Relaxed structures: P-43m Cu3VSe4(110) on P63mc AlN(11-20)

2 cells of Cu3VSe4(110) on 3 of AlN(11-20), with [001] along [1-100]; the film is strained by −3.1% and −4.9% in the plane and +3.5% along its normal. The learned potential PET-MAD placed the film on the substrate, for up to three pairs of terminations. DFT then relaxed up to 6 Å on each side of the interface, with the rest of the substrate held and the rest of the film rigid, and the same atoms of each slab alone.

The interface (72 Al, 36 Cu, 72 N, 48 Se and 12 V atoms), relaxed in r2SCAN+rVV10:
240
Lattice="0 5.3721 0 -14.9154 0 0 0 0 57.6" pbc="T T F"
N -11.808 0.896 7.156
N -6.837 0.896 7.156
N -1.865 0.896 7.156
N -14.293 4.478 7.157
N -9.321 4.478 7.157
N -4.349 4.478 7.157
Al -10.046 0.734 7.327
Al -5.074 0.734 7.327
Al -0.102 0.734 7.327
Al -12.53 4.64 7.324
Al -7.559 4.64 7.324
Al -2.587 4.64 7.324
Al -12.428 1.804 8.639
Al -7.456 1.804 8.639
Al -2.484 1.804 8.639
Al -9.943 3.568 8.638
Al -4.971 3.568 8.638
Al 0.001 3.568 8.638
N -14.324 1.79 8.677
N -9.353 1.79 8.677
N -4.381 1.79 8.677
N -11.838 3.582 8.675
N -6.867 3.582 8.675
N -1.895 3.582 8.675
N -11.853 0.905 10.232
N -6.881 0.905 10.232
N -1.909 0.905 10.232
N -14.338 4.468 10.232
N -9.366 4.468 10.232
N -4.395 4.468 10.232
Al -9.953 0.891 10.251
Al -4.981 0.891 10.251
Al -0.009 0.891 10.251
Al -12.438 4.482 10.25
Al -7.466 4.482 10.25
Al -2.494 4.482 10.25
N -14.333 1.79 11.785
Al -12.438 1.794 11.787
N -9.361 1.79 11.785
Al -7.466 1.794 11.787
N -4.39 1.79 11.785
Al -2.494 1.794 11.787
N -11.848 3.582 11.784
Al -9.952 3.579 11.786
N -6.876 3.582 11.784
Al -4.98 3.579 11.786
N -1.904 3.582 11.784
Al -0.009 3.579 11.786
N -11.849 0.895 13.333
Al -9.952 0.895 13.333
N -6.878 0.895 13.333
Al -4.98 0.895 13.333
N -1.906 0.895 13.333
Al -0.008 0.895 13.333
N -14.335 4.477 13.333
Al -12.438 4.477 13.333
N -9.364 4.477 13.333
Al -7.466 4.477 13.333
N -4.392 4.477 13.333
Al -2.494 4.477 13.333
N -14.335 1.791 14.884
Al -12.438 1.791 14.884
N -9.364 1.791 14.884
Al -7.466 1.791 14.884
N -4.392 1.791 14.884
Al -2.494 1.791 14.884
N -11.849 3.581 14.884
Al -9.952 3.581 14.884
N -6.878 3.581 14.884
Al -4.98 3.581 14.884
N -1.906 3.581 14.884
Al -0.008 3.581 14.884
N -11.849 0.895 16.435
Al -9.952 0.895 16.435
N -6.878 0.895 16.435
Al -4.98 0.895 16.435
N -1.906 0.895 16.435
Al -0.008 0.895 16.435
N -14.335 4.477 16.435
Al -12.438 4.477 16.435
N -9.364 4.477 16.435
Al -7.466 4.477 16.435
N -4.392 4.477 16.435
Al -2.494 4.477 16.435
N -14.335 1.791 17.985
Al -12.438 1.791 17.985
N -9.364 1.791 17.985
Al -7.466 1.791 17.985
N -4.392 1.791 17.985
Al -2.494 1.791 17.985
N -11.849 3.581 17.985
Al -9.952 3.581 17.985
N -6.878 3.581 17.985
Al -4.98 3.581 17.985
N -1.906 3.581 17.985
Al -0.008 3.581 17.985
N -11.855 0.896 19.547
Al -9.958 0.894 19.531
N -6.873 0.893 19.529
Al -4.976 0.893 19.537
N -1.905 0.896 19.535
Al -0.008 0.895 19.542
N -14.333 4.475 19.54
Al -12.439 4.475 19.543
N -9.363 4.48 19.53
Al -7.462 4.477 19.535
N -4.394 4.473 19.546
Al -2.496 4.477 19.54
N -14.341 1.783 21.097
Al -12.446 1.79 21.104
N -9.367 1.785 21.071
Al -7.467 1.793 21.062
N -4.388 1.78 21.09
Al -2.487 1.795 21.084
N -11.847 3.584 21.106
Al -9.949 3.576 21.063
N -6.882 3.583 21.082
Al -4.98 3.571 21.1
N -1.91 3.592 21.087
Al -0.015 3.578 21.082
N -6.862 0.881 22.619
Al -4.977 0.873 22.644
N -1.9 0.895 22.644
N -9.356 4.49 22.626
N -11.838 0.893 22.674
Al -9.946 0.892 22.65
Al -0.002 0.891 22.694
N -14.321 4.48 22.652
Al -12.442 4.488 22.665
Al -7.45 4.477 22.67
N -4.389 4.461 22.678
Al -2.49 4.485 22.68
Al -7.532 1.941 23.974
Al -0.101 3.429 24.017
Al -9.99 3.452 23.998
N -9.298 1.816 24.1
N -4.378 1.792 24.146
Al -2.53 1.908 24.077
N -1.871 3.579 24.147
N -14.285 1.8 24.174
Al -12.493 1.831 24.167
Al -5.058 3.51 24.17
N -11.808 3.562 24.181
N -6.857 3.576 24.155
Cu -4.244 0.595 25.648
Cu -12.214 4.247 25.915
Se -11.104 0.992 26.244
Se -1.9 0.988 26.363
Se -4.984 4.091 26.835
Cu -3.344 2.459 27.611
V -3.101 5.105 27.856
Cu -11.162 2.436 28.143
Se -13.117 3.782 28.065
Se -9.249 3.826 28.132
V -11.178 5.114 28.182
Se -1.505 3.658 28.489
Se -3.759 1.138 29.64
Se -11.201 1.091 30.104
Cu -13.057 5.01 30.172
Cu -9.336 5.007 30.183
Se -14.911 1.087 30.309
Se -7.473 1.093 30.283
Cu -1.953 5.118 30.29
Cu -5.5 5.281 30.464
Cu -7.466 2.432 32.229
Cu -0.008 2.432 32.229
Se -12.999 3.78 32.228
Se -9.394 3.784 32.228
Se -5.542 3.78 32.228
Se -1.936 3.784 32.228
V -7.471 5.13 32.229
V -0.013 5.13 32.229
Se -7.476 1.085 34.169
Se -0.018 1.085 34.169
Se -11.205 1.083 34.348
Se -3.748 1.083 34.348
Cu -13.07 5.025 34.257
Cu -9.34 5.026 34.258
Cu -5.612 5.025 34.257
Cu -1.882 5.026 34.258
Cu -11.195 2.432 36.289
Cu -3.737 2.432 36.289
Se -13.123 3.784 36.288
Se -9.271 3.78 36.288
Se -5.665 3.784 36.288
Se -1.813 3.78 36.288
V -11.2 5.13 36.289
V -3.742 5.13 36.289
Se -11.205 1.085 38.23
Se -3.747 1.085 38.23
Cu -13.069 5.026 38.318
Cu -9.341 5.025 38.318
Cu -5.611 5.026 38.318
Cu -1.883 5.025 38.318
Se -7.477 1.083 38.408
Se -0.019 1.083 38.408
Cu -7.466 2.432 40.349
Cu -0.008 2.432 40.349
Se -12.999 3.78 40.348
Se -9.394 3.784 40.348
Se -5.542 3.78 40.348
Se -1.936 3.784 40.348
V -7.471 5.13 40.349
V -0.013 5.13 40.349
Se -7.476 1.085 42.29
Se -0.018 1.085 42.29
Cu -13.07 5.025 42.378
Cu -9.34 5.026 42.378
Cu -5.612 5.025 42.378
Cu -1.882 5.026 42.378
Se -11.205 1.083 42.468
Se -3.748 1.083 42.468
Cu -11.195 2.432 44.409
Cu -3.737 2.432 44.409
Se -13.123 3.784 44.408
Se -9.271 3.78 44.408
Se -5.665 3.784 44.408
Se -1.813 3.78 44.408
V -11.2 5.13 44.409
V -3.742 5.13 44.409
Se -11.2 1.081 46.341
Se -3.743 1.081 46.341
Cu -9.312 5.047 46.421
Cu -1.854 5.047 46.421
Cu -13.051 4.979 46.467
Cu -5.593 4.979 46.467
Se -14.891 1.09 46.583
Se -7.433 1.09 46.583
Se -9.447 3.735 48.4
Se -1.989 3.735 48.4
Se -13.011 3.821 48.542
Se -5.553 3.821 48.542
V -14.902 5.093 48.485
V -7.444 5.093 48.485
Cu -7.462 2.41 48.567
Cu -0.004 2.41 48.567
Cu -9.506 0.084 49.919
Cu -2.049 0.084 49.919
Se -7.488 0.998 50.468
Se -0.03 0.998 50.468

The strained slab of P-43m Cu3VSe4(110) alone (36 Cu, 48 Se and 12 V atoms), relaxed in r2SCAN+rVV10:
96
Lattice="0 5.3721 0 -14.9154 0 0 0 0 38.4" pbc="T T F"
Se -11.241 1.006 7.06
Se -3.788 1.013 7.062
Cu -13.182 5.275 7.488
Cu -5.732 5.289 7.497
Cu -11.204 2.412 8.962
Cu -3.748 2.418 8.964
Se -9.303 3.826 8.971
Se -1.847 3.833 8.97
V -11.199 5.105 9.049
V -3.743 5.112 9.05
Se -13.185 3.727 9.165
Se -5.728 3.733 9.167
Se -11.162 1.11 10.955
Se -3.704 1.115 10.956
Cu -9.331 4.985 11.045
Cu -1.875 4.988 11.046
Cu -13.029 5.071 11.12
Cu -5.57 5.074 11.122
Se -7.478 1.081 11.179
Se -0.02 1.081 11.179
Cu -7.471 2.427 13.11
Cu -0.013 2.427 13.11
Se -13.004 3.776 13.109
Se -9.399 3.779 13.109
Se -5.547 3.776 13.109
Se -1.941 3.779 13.109
V -7.476 5.126 13.11
V -0.018 5.126 13.11
Se -7.481 1.081 15.05
Se -0.023 1.081 15.05
Cu -13.075 5.021 15.139
Cu -9.345 5.022 15.139
Cu -5.617 5.021 15.139
Cu -1.887 5.022 15.139
Se -11.21 1.078 15.229
Se -3.753 1.078 15.229
Cu -11.2 2.427 17.17
Cu -3.742 2.427 17.17
Se -13.128 3.779 17.169
Se -9.275 3.776 17.169
Se -5.67 3.779 17.169
Se -1.818 3.776 17.169
V -11.205 5.126 17.17
V -3.747 5.126 17.17
Se -11.21 1.081 19.111
Se -3.752 1.081 19.111
Cu -13.074 5.022 19.199
Cu -9.346 5.021 19.199
Cu -5.616 5.022 19.199
Cu -1.889 5.021 19.199
Se -7.482 1.078 19.289
Se -0.024 1.078 19.289
Cu -7.471 2.427 21.23
Cu -0.013 2.427 21.23
Se -13.004 3.776 21.229
Se -9.399 3.779 21.229
Se -5.547 3.776 21.229
Se -1.941 3.779 21.229
V -7.476 5.126 21.23
V -0.018 5.126 21.23
Se -7.481 1.081 23.171
Se -0.023 1.081 23.171
Se -11.21 1.078 23.349
Se -3.753 1.078 23.349
Cu -13.075 5.021 23.259
Cu -9.345 5.022 23.259
Cu -5.617 5.021 23.259
Cu -1.887 5.022 23.259
Cu -11.2 2.427 25.29
Cu -3.742 2.427 25.29
Se -13.128 3.779 25.29
Se -9.275 3.776 25.289
Se -5.67 3.779 25.29
Se -1.818 3.776 25.289
V -11.205 5.126 25.291
V -3.747 5.126 25.291
Se -11.206 1.077 27.222
Se -3.748 1.077 27.222
Cu -13.056 4.975 27.348
Cu -9.316 5.042 27.302
Cu -5.598 4.975 27.348
Cu -1.859 5.042 27.302
Se -14.896 1.086 27.465
Se -7.438 1.086 27.465
Se -9.452 3.731 29.281
Se -1.994 3.731 29.281
Cu -7.467 2.406 29.448
Cu -0.009 2.406 29.448
Se -13.016 3.817 29.423
Se -5.558 3.817 29.423
V -14.907 5.089 29.366
V -7.449 5.089 29.366
Cu -9.511 0.08 30.8
Cu -2.054 0.08 30.8
Se -7.493 0.993 31.349
Se -0.035 0.993 31.349
